Relaxed structures from a DFT study of H on N's site at the perfect basal screw dislocation in GaN (P63mc)

They can include metastable forms and reference structures, such as a clean host or a free molecule. Learned potentials proposed many of the starting structures, and made any amorphous part.

The defect in the perfect supercell (Ga288HN287), relaxed in r2SCAN:
576
Lattice="16.5425 -15.5511 0 16.5425 15.5511 0 0 0 12.7345" pbc="T T T"
N 18.368 -13.658 0.028
Ga 14.702 -12.948 0.019
N 14.702 -10.993 0.004
N 20.212 -11.019 0
Ga 12.865 -10.363 0.006
Ga 18.38 -10.361 0.005
N 12.865 -8.41 0.002
N 18.382 -8.411 0.002
N 23.896 -8.417 0
Ga 14.704 -7.776 0.004
Ga 20.22 -7.774 0.001
N 14.704 -5.822 0
N 20.221 -5.822 0.001
N 25.737 -5.824 0.002
Ga 18.382 -5.185 0.002
Ga 23.899 -5.186 0.002
N 18.382 -3.232 0
N 23.902 -3.233 0.003
N 29.439 -3.221 0.012
Ga 20.221 -2.596 0.001
Ga 25.741 -2.594 0.007
N 20.22 -0.643 0.001
N 25.741 -0.642 0.01
Ga 18.381 -0.006 -0.001
Ga 23.902 -0.005 0.005
N 23.899 1.947 0.003
N 29.415 1.953 0.015
Ga 3.672 2.579 0.006
Ga 20.22 2.582 -0.001
Ga 25.737 2.588 0.007
N 25.734 4.541 0.004
Ga 7.351 5.181 -0.001
Ga 23.896 5.176 0
Ga 9.192 7.774 0
Ga 12.877 10.373 0.001
Ga 14.737 12.989 0.017
N 31.357 -0.612 0.111
Ga 29.477 0.002 0.051
H 17.863 14.295 0.933
Ga 17.525 12.756 1.479
N 15.599 -13.523 1.618
Ga 17.447 -12.945 1.618
N 11.948 -11.003 1.599
N 17.463 -10.991 1.592
Ga 15.62 -10.366 1.601
Ga 21.135 -10.369 1.592
N 10.108 -8.415 1.591
N 15.622 -8.41 1.597
N 21.138 -8.415 1.591
Ga 11.945 -7.773 1.593
Ga 17.461 -7.776 1.596
Ga 22.976 -7.778 1.592
N 6.434 -5.828 1.584
N 11.945 -5.821 1.591
N 17.462 -5.822 1.593
N 22.979 -5.825 1.593
Ga 10.107 -5.185 1.588
Ga 15.623 -5.185 1.592
Ga 21.14 -5.186 1.594
Ga 26.658 -5.185 1.593
N 4.584 -3.238 1.577
N 10.105 -3.232 1.586
N 15.623 -3.231 1.59
N 21.141 -3.233 1.593
N 26.663 -3.232 1.597
Ga 6.423 -2.595 1.58
Ga 11.944 -2.594 1.588
Ga 17.462 -2.595 1.592
Ga 22.98 -2.595 1.595
Ga 28.502 -2.589 1.6
N 6.405 -0.641 1.586
N 11.941 -0.641 1.588
N 17.46 -0.642 1.591
N 22.979 -0.643 1.595
N 28.501 -0.637 1.609
Ga 4.557 -0.003 1.592
Ga 10.101 -0.003 1.587
Ga 15.622 -0.005 1.59
Ga 21.14 -0.006 1.593
Ga 26.662 -0.001 1.599
N 4.586 1.95 1.595
N 10.104 1.95 1.588
N 15.622 1.948 1.589
N 21.139 1.947 1.591
N 26.655 1.952 1.599
Ga 6.425 2.588 1.588
Ga 11.943 2.587 1.588
Ga 17.461 2.583 1.589
Ga 22.979 2.584 1.594
Ga 28.493 2.594 1.604
N 6.43 4.542 1.589
N 11.945 4.541 1.589
N 17.461 4.537 1.587
N 22.979 4.537 1.592
Ga 10.107 5.181 1.589
Ga 15.622 5.174 1.588
Ga 21.141 5.169 1.591
Ga 26.652 5.182 1.595
N 10.111 7.135 1.591
N 15.623 7.128 1.587
N 21.143 7.12 1.589
Ga 11.949 7.774 1.589
Ga 17.463 7.755 1.583
Ga 22.978 7.769 1.587
N 11.954 9.728 1.59
N 17.47 9.713 1.569
Ga 15.627 10.347 1.585
Ga 21.138 10.356 1.58
N 15.657 12.321 1.594
Ga 32.335 0.072 1.794
N 3.53 -0.612 3.131
Ga 1.58 0.072 3.129
N 18.364 12.318 3.149
N 18.375 -13.524 3.217
Ga 14.689 -12.933 3.214
N 14.698 -10.983 3.202
N 20.221 -10.994 3.185
Ga 12.86 -10.359 3.193
Ga 18.379 -10.366 3.191
N 12.863 -8.407 3.186
N 18.38 -8.411 3.188
N 23.895 -8.417 3.184
Ga 9.189 -7.777 3.182
Ga 14.702 -7.773 3.187
Ga 20.219 -7.777 3.185
N 9.188 -5.823 3.179
N 14.703 -5.819 3.185
N 20.221 -5.823 3.185
N 25.737 -5.825 3.184
Ga 7.35 -5.185 3.175
Ga 12.865 -5.184 3.183
Ga 18.382 -5.185 3.185
Ga 23.899 -5.186 3.185
N 7.344 -3.232 3.171
N 12.864 -3.231 3.18
N 18.382 -3.232 3.184
N 23.901 -3.233 3.186
N 29.423 -3.233 3.187
Ga 3.646 -2.563 3.154
Ga 9.182 -2.593 3.176
Ga 14.703 -2.595 3.182
Ga 20.221 -2.596 3.185
Ga 25.739 -2.593 3.188
N 9.175 -0.64 3.177
N 14.701 -0.641 3.181
N 20.22 -0.643 3.185
N 25.737 -0.64 3.19
N 31.212 -0.638 3.248
Ga 7.333 -0.002 3.173
Ga 12.862 -0.004 3.18
Ga 18.381 -0.006 3.183
Ga 23.899 -0.005 3.187
Ga 29.4 0.006 3.208
N 12.863 1.95 3.18
N 18.38 1.947 3.181
N 23.896 1.948 3.187
N 7.345 1.951 3.178
N 29.4 1.96 3.203
Ga 3.666 2.601 3.188
Ga 9.184 2.589 3.179
Ga 14.702 2.586 3.18
Ga 20.219 2.583 3.183
Ga 25.734 2.589 3.19
N 9.187 4.542 3.181
N 14.702 4.539 3.18
N 20.219 4.535 3.182
N 25.733 4.543 3.187
Ga 7.349 5.18 3.182
Ga 12.864 5.179 3.18
Ga 18.381 5.173 3.179
Ga 23.895 5.179 3.184
N 12.867 7.133 3.181
N 18.382 7.127 3.176
N 23.895 7.133 3.18
Ga 9.191 7.773 3.183
Ga 14.705 7.768 3.179
Ga 20.22 7.763 3.175
N 14.709 9.724 3.177
N 20.217 9.719 3.17
Ga 18.382 10.345 3.171
Ga 12.87 10.367 3.183
Ga 14.717 12.973 3.192
N 4.574 -3.222 4.742
N 6.385 -0.636 4.75
Ga 4.524 0.001 4.728
N 15.614 -13.59 4.799
Ga 17.448 -12.933 4.802
N 11.944 -11.003 4.785
N 17.454 -10.983 4.791
Ga 15.617 -10.352 4.791
Ga 21.137 -10.364 4.777
N 10.108 -8.414 4.775
N 15.621 -8.401 4.783
N 21.139 -8.411 4.778
Ga 11.945 -7.774 4.779
Ga 17.462 -7.773 4.78
Ga 22.977 -7.776 4.776
N 6.427 -5.823 4.765
N 11.945 -5.821 4.775
N 17.463 -5.82 4.778
N 22.979 -5.824 4.777
Ga 10.107 -5.184 4.77
Ga 15.624 -5.184 4.776
Ga 21.14 -5.186 4.777
Ga 26.655 -5.186 4.777
N 10.105 -3.231 4.766
N 15.623 -3.231 4.774
N 21.141 -3.233 4.777
N 26.657 -3.234 4.779
Ga 6.415 -2.589 4.756
Ga 11.943 -2.593 4.771
Ga 17.462 -2.595 4.776
Ga 22.98 -2.596 4.778
Ga 28.496 -2.591 4.78
N 0.885 -0.64 4.827
N 11.94 -0.64 4.77
N 17.461 -0.642 4.775
N 22.979 -0.643 4.78
N 28.479 -0.64 4.799
Ga 10.1 -0.002 4.766
Ga 15.622 -0.005 4.773
Ga 21.14 -0.006 4.777
Ga 26.647 -0.002 4.788
Ga 32.139 0.001 4.827
N 15.622 1.948 4.772
N 21.139 1.947 4.775
N 4.585 1.953 4.771
N 10.104 1.951 4.769
N 26.647 1.952 4.785
Ga 6.423 2.587 4.77
Ga 11.943 2.588 4.771
Ga 17.461 2.584 4.773
Ga 22.977 2.586 4.778
Ga 28.483 2.594 4.791
N 6.43 4.542 4.774
N 11.945 4.542 4.772
N 17.46 4.538 4.77
N 22.976 4.54 4.775
Ga 10.107 5.18 4.773
Ga 15.622 5.176 4.771
Ga 21.138 5.176 4.772
Ga 26.649 5.183 4.78
N 10.11 7.134 4.774
N 15.623 7.131 4.771
N 21.138 7.13 4.768
Ga 11.948 7.772 4.773
Ga 17.461 7.766 4.767
Ga 22.974 7.773 4.77
N 11.951 9.725 4.774
N 17.461 9.721 4.76
Ga 15.623 10.365 4.772
Ga 21.132 10.371 4.758
N 15.621 12.314 4.78
Ga 17.449 12.971 4.758
N 7.343 -3.231 6.346
Ga 3.668 -2.592 6.346
Ga 7.329 -0.004 6.342
N 18.377 12.313 6.34
N 18.375 -13.591 6.383
Ga 14.698 -12.956 6.388
N 14.701 -11.002 6.381
N 20.217 -11.004 6.369
Ga 12.863 -10.365 6.377
Ga 18.38 -10.359 6.378
N 12.865 -8.412 6.37
N 18.382 -8.408 6.374
N 23.895 -8.417 6.367
Ga 9.189 -7.777 6.365
Ga 14.703 -7.771 6.374
Ga 20.22 -7.774 6.37
N 9.187 -5.823 6.361
N 14.703 -5.819 6.369
N 20.221 -5.821 6.37
N 25.736 -5.825 6.369
Ga 7.349 -5.185 6.355
Ga 12.865 -5.183 6.366
Ga 18.382 -5.185 6.37
Ga 23.898 -5.186 6.369
N 12.864 -3.23 6.362
N 18.382 -3.232 6.368
N 23.899 -3.234 6.371
N 29.408 -3.235 6.374
Ga 9.182 -2.593 6.355
Ga 14.703 -2.594 6.365
Ga 20.222 -2.596 6.369
Ga 25.738 -2.595 6.373
N 3.664 -0.639 6.351
N 9.173 -0.64 6.353
N 14.701 -0.641 6.364
N 20.221 -0.643 6.369
N 25.732 -0.642 6.382
N 31.228 -0.643 6.414
Ga 1.829 0.006 6.37
Ga 12.862 -0.003 6.361
Ga 18.382 -0.006 6.367
Ga 23.896 -0.005 6.374
Ga 29.398 0 6.391
N 7.345 1.949 6.359
N 12.863 1.95 6.362
N 18.381 1.947 6.364
N 23.894 1.949 6.371
N 29.403 1.954 6.383
Ga 3.67 2.594 6.365
Ga 9.184 2.588 6.361
Ga 14.702 2.586 6.363
Ga 20.22 2.584 6.366
Ga 25.732 2.589 6.376
N 9.188 4.541 6.364
N 14.702 4.539 6.363
N 20.218 4.537 6.363
N 25.732 4.543 6.372
Ga 7.35 5.181 6.365
Ga 12.864 5.179 6.364
Ga 18.381 5.175 6.361
Ga 23.894 5.18 6.367
N 12.866 7.132 6.365
N 18.382 7.128 6.356
N 23.894 7.133 6.361
Ga 9.191 7.773 6.367
Ga 14.704 7.77 6.363
Ga 20.219 7.77 6.357
N 14.705 9.723 6.362
N 20.218 9.724 6.35
Ga 12.867 10.364 6.368
Ga 18.38 10.362 6.351
Ga 14.702 12.957 6.375
N 6.434 -5.828 7.948
N 4.596 -3.238 7.932
N 10.106 -3.232 7.946
Ga 6.432 -2.596 7.942
N 6.431 -0.643 7.944
Ga 4.595 -0.003 7.935
Ga 10.102 -0.003 7.945
N 21.139 7.128 7.948
Ga 17.461 7.764 7.947
N 17.461 9.717 7.938
Ga 21.139 10.36 7.942
Ga 17.462 12.953 7.936
N 15.622 -13.599 7.978
Ga 17.458 -12.957 7.972
N 11.946 -11.006 7.969
N 17.46 -11.004 7.969
Ga 15.622 -10.365 7.97
Ga 21.137 -10.368 7.959
N 10.109 -8.416 7.957
N 15.623 -8.412 7.964
N 21.139 -8.415 7.962
Ga 11.947 -7.776 7.961
Ga 17.462 -7.774 7.965
Ga 22.977 -7.778 7.96
N 11.946 -5.823 7.957
N 17.462 -5.822 7.962
N 22.979 -5.824 7.962
Ga 10.108 -5.186 7.952
Ga 15.623 -5.184 7.961
Ga 21.141 -5.186 7.962
Ga 26.655 -5.186 7.961
N 15.623 -3.231 7.958
N 21.142 -3.233 7.962
N 26.656 -3.234 7.966
Ga 11.944 -2.593 7.952
Ga 17.462 -2.595 7.959
Ga 22.982 -2.596 7.964
Ga 28.494 -2.594 7.969
N 0.914 -0.645 7.959
N 11.941 -0.641 7.952
N 17.46 -0.642 7.958
N 22.981 -0.643 7.968
N 28.489 -0.641 7.987
Ga 15.621 -0.005 7.956
Ga 21.142 -0.007 7.962
Ga 26.653 -0.003 7.974
Ga 32.163 -0.002 7.991
N 15.621 1.947 7.955
N 21.139 1.946 7.958
N 4.592 1.951 7.955
N 10.104 1.95 7.952
N 26.652 1.951 7.968
Ga 6.43 2.589 7.953
Ga 11.943 2.588 7.954
Ga 17.46 2.583 7.955
Ga 22.977 2.585 7.962
Ga 28.489 2.591 7.974
N 6.432 4.543 7.957
N 11.945 4.541 7.955
N 17.459 4.535 7.951
N 22.977 4.539 7.959
Ga 10.107 5.18 7.956
Ga 15.622 5.175 7.954
Ga 21.139 5.175 7.954
Ga 26.651 5.181 7.963
N 10.109 7.134 7.958
N 15.623 7.129 7.954
Ga 11.947 7.772 7.957
Ga 22.977 7.77 7.952
N 11.95 9.725 7.96
Ga 15.624 10.361 7.955
N 15.625 12.314 7.963
Ga 9.192 -7.779 9.548
N 9.193 -5.826 9.544
Ga 7.356 -5.19 9.538
Ga 12.865 -5.184 9.549
N 7.357 -3.237 9.531
N 12.863 -3.231 9.546
Ga 3.682 -2.605 9.526
Ga 9.192 -2.595 9.54
Ga 14.702 -2.594 9.549
N 3.683 -0.649 9.53
N 9.192 -0.642 9.54
N 14.7 -0.641 9.548
Ga 1.847 -0.005 9.521
Ga 7.357 -0.003 9.533
Ga 12.86 -0.004 9.546
N 12.861 1.949 9.546
N 18.38 1.947 9.548
N 7.348 1.95 9.545
Ga 3.675 2.59 9.548
Ga 9.187 2.589 9.546
Ga 14.701 2.584 9.546
Ga 20.22 2.581 9.549
N 9.189 4.542 9.549
N 14.701 4.536 9.545
N 20.22 4.533 9.545
Ga 7.351 5.181 9.549
Ga 12.864 5.179 9.547
Ga 18.382 5.167 9.542
Ga 23.897 5.176 9.55
N 12.865 7.132 9.549
N 18.384 7.117 9.534
N 23.897 7.13 9.543
Ga 14.703 7.768 9.545
Ga 20.221 7.76 9.54
N 14.705 9.722 9.547
N 20.222 9.713 9.534
Ga 18.384 10.347 9.526
N 18.39 12.301 9.513
N 18.381 -13.604 9.563
Ga 14.705 -12.961 9.569
N 14.705 -11.007 9.561
N 20.218 -11.009 9.552
Ga 12.867 -10.369 9.56
Ga 18.38 -10.371 9.559
N 12.866 -8.415 9.554
N 18.381 -8.417 9.556
N 23.896 -8.417 9.552
Ga 14.704 -7.775 9.555
Ga 20.219 -7.779 9.554
N 14.703 -5.822 9.552
N 20.22 -5.825 9.553
N 25.738 -5.824 9.555
Ga 18.382 -5.184 9.553
Ga 23.899 -5.186 9.554
N 18.382 -3.232 9.551
N 23.903 -3.233 9.556
N 29.416 -3.233 9.559
Ga 20.221 -2.595 9.553
Ga 25.742 -2.594 9.56
N 20.22 -0.643 9.553
N 25.746 -0.641 9.571
N 31.256 -0.641 9.592
Ga 18.381 -0.006 9.55
Ga 23.904 -0.006 9.56
Ga 29.418 -0.002 9.576
N 23.898 1.947 9.554
N 29.411 1.952 9.565
Ga 25.736 2.586 9.56
N 25.734 4.54 9.555
Ga 9.192 7.773 9.551
Ga 12.869 10.366 9.552
Ga 14.711 12.957 9.56
Ga 21.136 -10.373 11.145
N 10.109 -8.417 11.141
N 15.626 -8.413 11.146
N 21.138 -8.419 11.146
Ga 11.947 -7.776 11.144
Ga 17.462 -7.773 11.146
Ga 22.977 -7.779 11.144
N 6.443 -5.833 11.13
N 11.946 -5.822 11.141
N 17.462 -5.821 11.144
N 22.978 -5.825 11.145
Ga 10.108 -5.186 11.138
Ga 15.623 -5.184 11.143
Ga 21.14 -5.186 11.144
Ga 26.659 -5.184 11.146
N 4.615 -3.25 11.108
N 10.106 -3.232 11.136
N 15.622 -3.231 11.141
N 21.142 -3.233 11.145
Ga 6.444 -2.601 11.123
Ga 11.944 -2.595 11.139
Ga 17.461 -2.595 11.143
Ga 22.981 -2.596 11.147
N 0.927 -0.669 11.1
N 6.448 -0.647 11.125
N 11.942 -0.641 11.139
N 17.46 -0.642 11.142
N 22.98 -0.643 11.149
Ga 4.623 -0.006 11.107
Ga 10.103 -0.004 11.137
Ga 15.62 -0.005 11.14
Ga 21.141 -0.006 11.145
N 4.591 1.946 11.141
N 10.104 1.95 11.138
N 15.621 1.948 11.139
N 21.14 1.946 11.142
Ga 6.432 2.589 11.139
Ga 11.943 2.587 11.139
Ga 17.46 2.582 11.139
Ga 22.979 2.583 11.145
N 6.431 4.541 11.142
N 11.945 4.54 11.14
N 17.46 4.536 11.136
N 22.98 4.536 11.142
Ga 10.108 5.181 11.141
Ga 15.619 5.169 11.138
Ga 21.141 5.167 11.136
Ga 26.653 5.18 11.146
N 10.111 7.135 11.143
N 15.617 7.12 11.136
N 21.145 7.118 11.127
Ga 17.457 7.74 11.121
Ga 11.949 7.774 11.142
Ga 22.981 7.765 11.135
N 11.954 9.729 11.147
N 17.454 9.685 11.103
Ga 21.149 10.347 11.122
Ga 15.627 10.356 11.137
Ga 17.476 12.919 11.105
N 15.624 -13.6 11.162
Ga 17.457 -12.971 11.156
N 11.948 -11.009 11.151
N 17.465 -11.018 11.154
Ga 15.625 -10.367 11.151
N 26.667 -3.23 11.152
Ga 28.508 -2.588 11.158
N 28.528 -0.636 11.185
Ga 26.677 -0.004 11.164
Ga 32.178 -0.002 11.19
N 26.657 1.949 11.152
Ga 28.495 2.587 11.158
N 15.634 12.313 11.151
Ga 1.911 -0.044 12.614
N 18.44 12.181 12.626
Ga 9.19 -7.779 12.733
N 9.19 -5.825 12.73
Ga 7.352 -5.19 12.726
Ga 12.865 -5.185 12.733
N 7.348 -3.235 12.725
N 12.864 -3.232 12.731
Ga 3.696 -2.631 12.696
Ga 9.187 -2.595 12.728
Ga 14.703 -2.594 12.733
N 3.718 -0.668 12.695
N 9.181 -0.641 12.73
N 14.701 -0.641 12.732
Ga 7.341 -0.005 12.731
Ga 12.862 -0.004 12.731
N 7.346 1.948 12.731
N 12.862 1.949 12.731
N 18.38 1.947 12.732
Ga 9.185 2.588 12.731
Ga 14.701 2.584 12.732
N 9.188 4.541 12.732
N 14.701 4.537 12.731
N 20.221 4.536 12.731
Ga 12.864 5.178 12.732
Ga 18.381 5.17 12.728
N 12.867 7.132 12.733
N 18.384 7.124 12.722
N 23.896 7.13 12.73
Ga 20.234 7.74 12.724
Ga 14.705 7.765 12.729
N 14.71 9.72 12.73
N 20.251 9.685 12.717
Ga 18.408 10.264 12.679
